Relaxed structures from a DFT study of B on Si's site next to interstitial H in SiC (P63mc); 4H polytype

They can include metastable forms, forms that only their symmetry keeps from distorting, and reference structures, such as a clean host or a free molecule. Many lattices were held, and may come from another functional. Learned potentials proposed many of the starting structures, and made any amorphous part.

A supercell with the defect (1 B, 48 C, 1 H and 47 Si atoms), relaxed in r2SCAN:
97
Lattice="9.2337 5.3311 0 -9.2337 5.3311 0 0 5.3311 10.0772" pbc="T T T"
Si 1.532 2.664 0.003
Si 4.614 2.672 0.006
Si -6.153 5.328 0.003
Si -0.003 5.329 0.003
Si -1.536 8.003 0.006
Si 1.546 7.995 0.004
C -1.653 2.598 1.87
C 1.513 2.656 1.893
C -6.138 5.311 1.893
C -3.078 5.335 1.888
C -0.018 5.311 1.893
C 3.072 5.329 1.887
C 6.155 5.464 1.87
C 4.731 7.927 1.869
C -4.613 8.022 1.894
C -1.544 8.021 1.894
C 1.565 7.987 1.893
C 0.005 10.66 1.887
B 6.159 7.105 2.013
Si -0.051 1.766 2.512
Si -4.583 4.4 2.509
Si -1.572 4.401 2.509
Si 1.534 4.437 2.519
Si 4.634 4.493 2.51
Si -6.156 7.106 2.519
Si -3.077 7.115 2.518
Si 0.001 7.106 2.519
Si 3.131 7.097 2.512
Si -1.556 9.823 2.51
Si 1.544 9.768 2.519
H 6.159 7.122 3.566
C -1.539 4.43 4.411
C 1.544 4.442 4.412
C -6.156 7.106 4.411
C -3.077 7.104 4.41
C 0.002 7.107 4.411
C 3.09 7.111 4.415
C -4.608 9.782 4.411
C -1.547 9.782 4.411
C 1.535 9.774 4.412
C 4.618 9.761 4.411
C -0.01 12.442 4.414
C 6.156 7.11 4.656
Si -3.078 5.325 5.031
Si 0.002 5.329 5.03
Si 3.083 5.334 5.037
Si -7.696 7.997 5.033
Si -4.616 7.998 5.028
Si -1.54 7.999 5.028
Si 1.54 7.997 5.033
Si -0.005 10.665 5.036
Si 3.076 10.66 5.03
Si 4.593 8.012 5.095
Si 7.719 8.012 5.095
Si -3.078 10.638 5.09
C 0.004 5.329 6.92
C -4.618 7.997 6.917
C -1.54 7.997 6.917
C 1.537 7.997 6.925
C -6.154 10.663 6.927
C -0.004 10.664 6.927
C 3.073 10.66 6.92
C 6.155 10.66 6.919
C 1.539 13.328 6.925
C 4.602 8.006 6.968
C -3.079 10.653 6.961
C -1.526 13.337 6.968
Si -1.536 6.218 7.541
Si 4.611 11.549 7.541
Si 1.539 6.222 7.555
Si -6.155 8.885 7.552
Si -3.08 8.88 7.559
Si -0.004 8.885 7.552
Si 3.066 8.892 7.574
Si 6.154 8.892 7.571
Si -4.621 11.552 7.574
Si -1.537 11.552 7.573
Si 1.536 11.553 7.555
Si 0.01 14.223 7.574
C -1.535 6.218 9.429
C -3.079 8.886 9.44
C 4.611 11.549 9.429
C 1.541 6.22 9.453
C -6.154 8.885 9.451
C -0.004 8.885 9.451
C 3.068 8.889 9.464
C 6.155 8.891 9.463
C -4.619 11.555 9.464
C -1.539 11.555 9.464
C 1.535 11.551 9.453
C 0.008 14.22 9.464
Si 0.002 5.333 10.074
Si -4.612 7.991 10.052
Si -1.544 7.992 10.052
Si -3.078 10.661 10.076
Si 3.075 10.664 10.074
Si 6.156 10.672 10.052

A supercell with the defect (1 B, 48 C, 1 H and 47 Si atoms), relaxed in HSE06:
97
Lattice="9.2337 5.3311 0 -9.2337 5.3311 0 0 5.3311 10.0772" pbc="T T T"
Si 1.532 2.664 0.003
Si 4.614 2.672 0.005
Si -6.153 5.328 0.003
Si -0.003 5.329 0.003
Si -1.536 8.003 0.005
Si 1.546 7.995 0.003
C -1.656 2.595 1.87
C 1.512 2.656 1.894
C -6.138 5.31 1.893
C -3.078 5.336 1.889
C -0.019 5.31 1.893
C 3.072 5.328 1.887
C 6.156 5.466 1.87
C 4.734 7.926 1.869
C -4.612 8.023 1.895
C -1.544 8.022 1.895
C 1.566 7.987 1.894
C 0.005 10.66 1.887
B 6.158 7.105 2.004
Si -0.052 1.766 2.512
Si -4.582 4.399 2.509
Si -1.572 4.399 2.509
Si 1.534 4.437 2.519
Si 4.635 4.493 2.509
Si -6.156 7.106 2.519
Si -3.077 7.115 2.518
Si 0.002 7.106 2.519
Si 3.132 7.097 2.511
Si -1.556 9.824 2.509
Si 1.545 9.768 2.519
H 6.157 7.125 3.57
C -1.539 4.429 4.411
C 1.545 4.442 4.412
C -6.156 7.106 4.411
C -3.077 7.104 4.41
C 0.002 7.106 4.411
C 3.09 7.111 4.415
C -4.607 9.782 4.411
C -1.547 9.782 4.411
C 1.535 9.773 4.412
C 4.618 9.76 4.411
C -0.01 12.442 4.414
C 6.156 7.11 4.657
Si -3.078 5.325 5.031
Si 0.002 5.328 5.03
Si 3.084 5.334 5.036
Si -7.696 7.997 5.033
Si -4.616 7.999 5.027
Si -1.539 7.999 5.027
Si 1.54 7.997 5.033
Si -0.005 10.665 5.036
Si 3.076 10.659 5.03
Si 4.593 8.012 5.097
Si 7.719 8.011 5.097
Si -3.078 10.638 5.091
C 0.004 5.329 6.92
C -4.617 7.997 6.917
C -1.54 7.997 6.917
C 1.538 7.997 6.925
C -6.154 10.663 6.927
C -0.004 10.664 6.927
C 3.073 10.66 6.92
C 6.155 10.66 6.919
C 1.539 13.328 6.925
C 4.602 8.006 6.969
C -3.079 10.653 6.963
C -1.526 13.337 6.969
Si -1.536 6.218 7.541
Si 4.611 11.549 7.541
Si 1.539 6.222 7.555
Si -6.155 8.885 7.552
Si -3.079 8.88 7.559
Si -0.004 8.885 7.552
Si 3.065 8.892 7.574
Si 6.154 8.892 7.571
Si -4.621 11.552 7.574
Si -1.537 11.552 7.574
Si 1.536 11.553 7.555
Si 0.01 14.223 7.574
C -1.535 6.218 9.429
C -3.079 8.886 9.44
C 4.611 11.549 9.429
C 1.541 6.22 9.453
C -6.153 8.885 9.451
C -0.004 8.885 9.451
C 3.068 8.889 9.464
C 6.155 8.891 9.463
C -4.619 11.555 9.465
C -1.539 11.555 9.464
C 1.535 11.551 9.453
C 0.009 14.22 9.465
Si 0.003 5.334 10.074
Si -4.612 7.991 10.051
Si -1.544 7.991 10.05
Si -3.078 10.661 10.076
Si 3.075 10.665 10.074
Si 6.156 10.672 10.051

A supercell with the defect (1 B, 48 C, 1 H and 47 Si atoms), relaxed in PBEsol:
97
Lattice="9.2337 5.3311 0 -9.2337 5.3311 0 0 5.3311 10.0772" pbc="T T T"
Si 1.532 2.663 0.004
Si 4.614 2.672 0.005
Si -6.153 5.328 0.003
Si -0.003 5.329 0.003
Si -1.536 8.003 0.005
Si 1.546 7.994 0.004
C -1.659 2.593 1.875
C 1.512 2.655 1.894
C -6.137 5.31 1.894
C -3.078 5.336 1.889
C -0.02 5.31 1.893
C 3.071 5.328 1.888
C 6.156 5.47 1.875
C 4.738 7.923 1.873
C -4.613 8.024 1.895
C -1.543 8.022 1.895
C 1.567 7.986 1.894
C 0.006 10.659 1.888
B 6.159 7.104 2.008
Si -0.053 1.767 2.512
Si -4.583 4.398 2.508
Si -1.572 4.398 2.508
Si 1.534 4.436 2.519
Si 4.636 4.493 2.509
Si -6.156 7.106 2.519
Si -3.077 7.115 2.518
Si 0.002 7.106 2.519
Si 3.133 7.098 2.511
Si -1.557 9.824 2.509
Si 1.545 9.768 2.519
H 6.158 7.129 3.551
C -1.538 4.43 4.41
C 1.545 4.442 4.412
C -6.156 7.106 4.411
C -3.077 7.104 4.41
C 0.002 7.107 4.411
C 3.089 7.111 4.414
C -4.608 9.781 4.41
C -1.547 9.781 4.41
C 1.535 9.773 4.412
C 4.618 9.761 4.41
C -0.009 12.442 4.414
C 6.156 7.111 4.655
Si -3.078 5.325 5.03
Si 0.002 5.329 5.03
Si 3.084 5.334 5.036
Si -7.696 7.997 5.033
Si -4.616 7.999 5.027
Si -1.539 7.999 5.028
Si 1.54 7.997 5.033
Si -0.005 10.665 5.036
Si 3.076 10.66 5.03
Si 4.592 8.013 5.095
Si 7.72 8.012 5.095
Si -3.078 10.638 5.089
C 0.004 5.329 6.92
C -4.618 7.997 6.917
C -1.54 7.997 6.917
C 1.537 7.997 6.925
C -6.154 10.663 6.927
C -0.004 10.663 6.926
C 3.072 10.66 6.92
C 6.155 10.66 6.919
C 1.539 13.328 6.925
C 4.602 8.007 6.969
C -3.079 10.653 6.962
C -1.526 13.338 6.969
Si -1.536 6.218 7.541
Si 4.611 11.549 7.541
Si 1.539 6.222 7.555
Si -6.155 8.885 7.552
Si -3.08 8.879 7.559
Si -0.004 8.885 7.552
Si 3.064 8.893 7.574
Si 6.154 8.893 7.571
Si -4.621 11.552 7.573
Si -1.538 11.552 7.573
Si 1.536 11.553 7.555
Si 0.01 14.224 7.574
C -1.535 6.217 9.43
C -3.079 8.886 9.441
C 4.611 11.548 9.43
C 1.542 6.22 9.453
C -6.153 8.885 9.452
C -0.004 8.885 9.452
C 3.068 8.889 9.465
C 6.155 8.891 9.464
C -4.619 11.555 9.464
C -1.539 11.555 9.464
C 1.535 11.551 9.452
C 0.009 14.22 9.465
Si 0.003 5.334 10.075
Si -4.611 7.99 10.054
Si -1.545 7.991 10.053
Si -3.078 10.661 10.076
Si 3.075 10.665 10.074
Si 6.156 10.673 10.054

A supercell with the defect (1 B, 48 C, 1 H and 47 Si atoms), relaxed in RPBE:
97
Lattice="9.2337 5.3311 0 -9.2337 5.3311 0 0 5.3311 10.0772" pbc="T T T"
Si 1.532 2.663 0.004
Si 4.614 2.672 0.005
Si -6.153 5.328 0.003
Si -0.003 5.329 0.003
Si -1.536 8.003 0.005
Si 1.546 7.994 0.004
C -1.657 2.595 1.875
C 1.512 2.655 1.894
C -6.137 5.31 1.894
C -3.078 5.336 1.889
C -0.019 5.31 1.893
C 3.071 5.328 1.888
C 6.156 5.468 1.875
C 4.736 7.925 1.874
C -4.613 8.023 1.895
C -1.543 8.022 1.895
C 1.566 7.986 1.894
C 0.006 10.659 1.888
B 6.159 7.105 2.011
Si -0.052 1.767 2.512
Si -4.583 4.398 2.508
Si -1.571 4.399 2.509
Si 1.534 4.437 2.519
Si 4.636 4.493 2.509
Si -6.156 7.106 2.519
Si -3.077 7.115 2.518
Si 0.002 7.106 2.519
Si 3.132 7.098 2.511
Si -1.557 9.823 2.509
Si 1.545 9.768 2.519
H 6.157 7.126 3.554
C -1.538 4.43 4.41
C 1.545 4.442 4.412
C -6.156 7.106 4.411
C -3.077 7.104 4.41
C 0.002 7.107 4.411
C 3.089 7.111 4.413
C -4.608 9.781 4.41
C -1.547 9.781 4.41
C 1.535 9.774 4.412
C 4.618 9.761 4.41
C -0.009 12.442 4.413
C 6.156 7.111 4.651
Si -3.078 5.325 5.03
Si 0.002 5.329 5.03
Si 3.083 5.334 5.036
Si -7.696 7.997 5.033
Si -4.616 7.999 5.027
Si -1.539 7.999 5.027
Si 1.54 7.997 5.033
Si -0.005 10.665 5.035
Si 3.076 10.66 5.029
Si 4.592 8.013 5.095
Si 7.72 8.012 5.095
Si -3.078 10.637 5.089
C 0.004 5.329 6.92
C -4.618 7.997 6.917
C -1.54 7.997 6.917
C 1.537 7.997 6.925
C -6.154 10.663 6.927
C -0.004 10.664 6.926
C 3.072 10.66 6.92
C 6.155 10.66 6.919
C 1.539 13.328 6.925
C 4.603 8.006 6.969
C -3.079 10.653 6.962
C -1.527 13.337 6.969
Si -1.536 6.218 7.541
Si 4.611 11.549 7.541
Si 1.539 6.222 7.555
Si -6.155 8.885 7.553
Si -3.08 8.879 7.559
Si -0.004 8.885 7.552
Si 3.065 8.893 7.574
Si 6.154 8.893 7.571
Si -4.622 11.552 7.574
Si -1.537 11.552 7.573
Si 1.536 11.553 7.555
Si 0.01 14.223 7.574
C -1.534 6.217 9.43
C -3.079 8.886 9.441
C 4.611 11.548 9.43
C 1.542 6.22 9.452
C -6.153 8.885 9.451
C -0.004 8.885 9.451
C 3.068 8.889 9.464
C 6.155 8.891 9.464
C -4.619 11.555 9.464
C -1.539 11.555 9.464
C 1.535 11.551 9.452
C 0.009 14.22 9.464
Si 0.003 5.334 10.074
Si -4.611 7.991 10.054
Si -1.545 7.991 10.054
Si -3.078 10.661 10.076
Si 3.075 10.665 10.074
Si 6.156 10.673 10.054
